Relaxed structures from a DFT study of the gas-phase reaction Hf(CH3)2Cp2 + cyclo[OSiH2OSiH2] → Hf(OSiH2OSiH2CH3)(CH3)Cp2; second reactant: a molecular model of a siloxane ring of two Si, surface modeled: silica

They can include metastable forms and fragments. Learned potentials proposed many of the starting structures.

A free molecule (12 C, 20 H, 1 Hf, 2 O and 2 Si atoms, singlet), relaxed in ωB97X-D3(BJ):
37
pbc="F F F"
Hf -0.715 0.645 0.046
C -1.178 2.748 -0.632
H -0.324 3.408 -0.399
H -1.331 2.788 -1.724
H -2.071 3.196 -0.161
C 3.6 -1.581 0.579
H 3.208 -0.578 0.809
H 3.724 -2.132 1.526
H 4.595 -1.462 0.121
Si 2.448 -2.483 -0.572
H 1.136 -2.704 0.103
H 3.001 -3.81 -0.945
O 2.212 -1.635 -1.96
Si 1.838 -0.046 -2.172
H 1.019 0.04 -3.409
H 3.099 0.719 -2.346
O 1.037 0.498 -0.881
C 0.787 1.235 1.983
H 1.786 1.588 1.729
C -0.364 2.04 2.131
H -0.404 3.124 2.044
C -1.468 1.187 2.396
H -2.499 1.507 2.55
C -0.989 -0.145 2.43
H -1.585 -1.036 2.622
C 0.4 -0.12 2.156
H 1.053 -0.989 2.088
C -2.92 0.358 -1.153
H -3.554 1.235 -1.278
C -1.918 -0.081 -2.059
H -1.64 0.408 -2.993
C -1.325 -1.246 -1.525
H -0.516 -1.82 -1.975
C -1.93 -1.514 -0.273
H -1.687 -2.349 0.385
C -2.933 -0.528 -0.053
H -3.591 -0.463 0.813
